Relaxed surfaces of NbSe2Cl2 (P-1)

Miller indices refer to the conventional cell with roughly a = 6.3 Å, b = 6.5 Å, c = 7.2 Å, alpha = 67.7°, beta = 68.0°, gamma = 60.9°. A slab's termination, or an adsorbate's site, needn't be the most stable one. Unless it was free, the lattice is the bulk crystal's, which may come from another functional.

A (001) slab (8 Cl, 4 Nb and 8 Se atoms), relaxed in r2SCAN+rVV10:
20
Lattice="6.3462 0 0 3.1714 5.719 0 0 0 25.6916" pbc="T T F"
Se 4.22 4.65 7.382
Cl 3.046 1.337 8.14
Cl 6.218 2.243 8.142
Se 8.65 4.652 8.618
Nb 1.08 0.405 9.562
Nb 4.248 3.176 9.56
Se 6.192 4.65 10.517
Cl 5.461 1.344 10.99
Cl 2.271 2.249 10.983
Se 4.269 4.646 11.741
Se 3.717 0.728 13.951
Cl 5.715 3.125 14.708
Cl 2.525 4.03 14.701
Se 1.794 0.725 15.175
Nb 3.738 2.198 16.131
Nb 6.906 4.969 16.13
Se 5.682 0.723 17.074
Cl 1.768 3.131 17.549
Cl 4.939 4.038 17.552
Se 3.766 0.724 18.309

A (11-1) slab (16 Cl, 8 Nb and 16 Se atoms), relaxed in r2SCAN+rVV10:
40
Lattice="6.5412 0 0 -2.8059 10.9266 0 0 0 30.5005" pbc="T T F"
Se -1.367 7.739 8.452
Cl 3.094 4.191 8.873
Cl 1.774 7.123 8.854
Se -0.364 4.751 9.953
Nb 3.898 6.097 10.028
Se -2.204 8.662 10.386
Nb -0.024 7.245 10.682
Cl 0.994 9.673 10.687
Se 4.899 1.533 11.822
Cl 2.173 6.21 11.819
Se -1.2 5.298 12.019
Cl 1.441 0.619 12.081
Cl -0.226 8.159 13.092
Nb 0.827 10.556 13.117
Se 3.058 9.202 13.257
Se 3.98 2.127 13.822
Nb 6.209 0.768 13.979
Cl 0.722 3.155 14.063
Cl -0.947 10.699 15.023
Se 1.805 5.943 15.237
Se 2.144 9.776 15.264
Cl 4.895 5.02 15.477
Cl 6.032 1.637 16.437
Nb 0.545 4.024 16.521
Se 2.775 2.665 16.678
Se 0.89 6.517 17.244
Nb 3.121 5.163 17.384
Cl 4.174 7.56 17.409
Cl 5.313 4.173 18.42
Se -1.392 10.421 18.481
Se 1.856 3.259 18.678
Cl 1.775 9.509 18.681
Cl 2.954 6.046 19.813
Nb 3.973 8.474 19.819
Se -0.389 7.057 20.114
Se 0.577 0.041 20.548
Nb 0.05 9.622 20.472
Cl 3.66 0.601 21.627
Cl 2.175 8.596 21.646
Se -1.226 7.98 22.048

A (112) slab (16 Cl, 8 Nb and 16 Se atoms), relaxed in r2SCAN+rVV10:
40
Lattice="6.5412 0 0 -0.1066 10.2628 0 0 0 29.0392" pbc="T T F"
Se 5.484 4.324 7.487
Se 6.318 6.463 7.537
Cl 3.307 7.841 7.484
Cl 2.318 4.275 8.43
Nb 4.041 6.024 8.816
Nb 0.116 5.069 9.732
Cl 6.497 2.501 9.975
Cl 1.903 6.857 10.148
Se 5.312 7.073 10.835
Se 3.23 2.058 10.962
Se 2.218 10.227 11.019
Se 4.474 4.958 11.165
Cl 5.664 10.259 11.992
Cl 1.16 4.432 12.055
Nb 1.002 1.863 12.305
Nb 3.569 0.755 13.207
Cl 5.347 2.631 13.524
Cl 3.309 8.442 13.496
Se 2.27 2.669 14.459
Se 0.03 8.01 14.473
Se 1.341 0.59 14.566
Se 5.642 5.932 14.58
Cl 4.603 0.159 15.543
Cl 2.565 5.97 15.516
Nb 4.343 7.846 15.832
Nb 0.369 6.737 16.735
Cl 0.211 4.169 16.984
Cl 2.142 8.605 17.047
Se 3.439 3.643 17.875
Se 5.588 8.636 18.02
Se 4.683 6.542 18.077
Se 2.6 1.528 18.205
Cl 6.009 1.744 18.891
Cl 1.415 6.1 19.064
Nb 1.256 3.532 19.307
Nb 3.872 2.577 20.223
Cl 5.594 4.326 20.609
Se 1.595 2.138 21.502
Cl 4.606 0.76 21.555
Se 2.428 4.276 21.552

A (10-1) slab (12 Cl, 6 Nb and 12 Se atoms), relaxed in r2SCAN+rVV10:
30
Lattice="6.5395 0 0 -0.6043 9.5936 0 0 0 28.3814" pbc="T T F"
Se -0.125 5.284 8.753
Cl 2.013 1.665 8.933
Cl 3.27 4.63 9.082
Se 5.428 2.169 9.923
Nb 1.162 3.507 10.166
Se 0.696 6.023 10.769
Nb 5.066 4.564 10.916
Cl 4.013 6.962 11.193
Se 6.253 2.488 12.04
Cl 2.874 3.474 11.975
Se 3.48 0.001 12.601
Cl -0.17 8.637 12.76
Cl 5.248 5.218 13.415
Se 1.961 6.206 13.743
Nb 4.175 7.597 13.7
Se 4.414 0.42 14.638
Nb 1.596 8.623 14.681
Cl 1.128 1.407 14.967
Cl 5.941 7.582 15.621
Se 2.895 6.624 15.781
Se 0.122 4.138 16.341
Cl 3.502 3.151 16.406
Cl 1.758 9.257 17.189
Nb 1.31 2.061 17.465
Se 5.679 0.602 17.612
Nb 5.213 3.119 18.216
Se 0.948 4.457 18.459
Cl 3.106 1.996 19.299
Cl 4.362 4.961 19.449
Se -0.039 1.341 19.629

A (001) slab (12 Cl, 6 Nb and 12 Se atoms), relaxed in r2SCAN+rVV10 with the first 10 atoms held:
30
Lattice="6.3462 0 0 3.1714 5.719 0 0 0 32.2422" pbc="T T F"
Se 3.716 0.727 13.941
Cl 5.719 3.121 14.703
Cl 2.526 4.032 14.697
Se 1.794 0.726 15.168
Nb 3.742 2.195 16.122
Nb 6.905 4.971 16.12
Se 5.682 0.72 17.074
Cl 1.775 3.134 17.546
Cl 4.929 4.044 17.539
Se 3.76 0.719 18.302
Se 4.22 4.65 7.382
Cl 3.046 1.337 8.14
Cl 6.218 2.243 8.142
Se 8.65 4.652 8.618
Nb 1.08 0.405 9.562
Nb 4.248 3.176 9.56
Se 6.192 4.65 10.517
Cl 5.461 1.344 10.99
Cl 2.271 2.249 10.983
Se 4.269 4.646 11.741
Se 6.379 2.519 20.501
Cl 2.016 0.103 21.252
Cl 8.376 4.916 21.259
Se 4.456 2.516 21.726
Nb 6.397 1.042 22.681
Nb 6.4 3.989 22.682
Se 1.998 2.514 23.625
Cl 4.43 0.11 24.102
Cl 4.429 4.923 24.1
Se 6.428 2.516 24.86
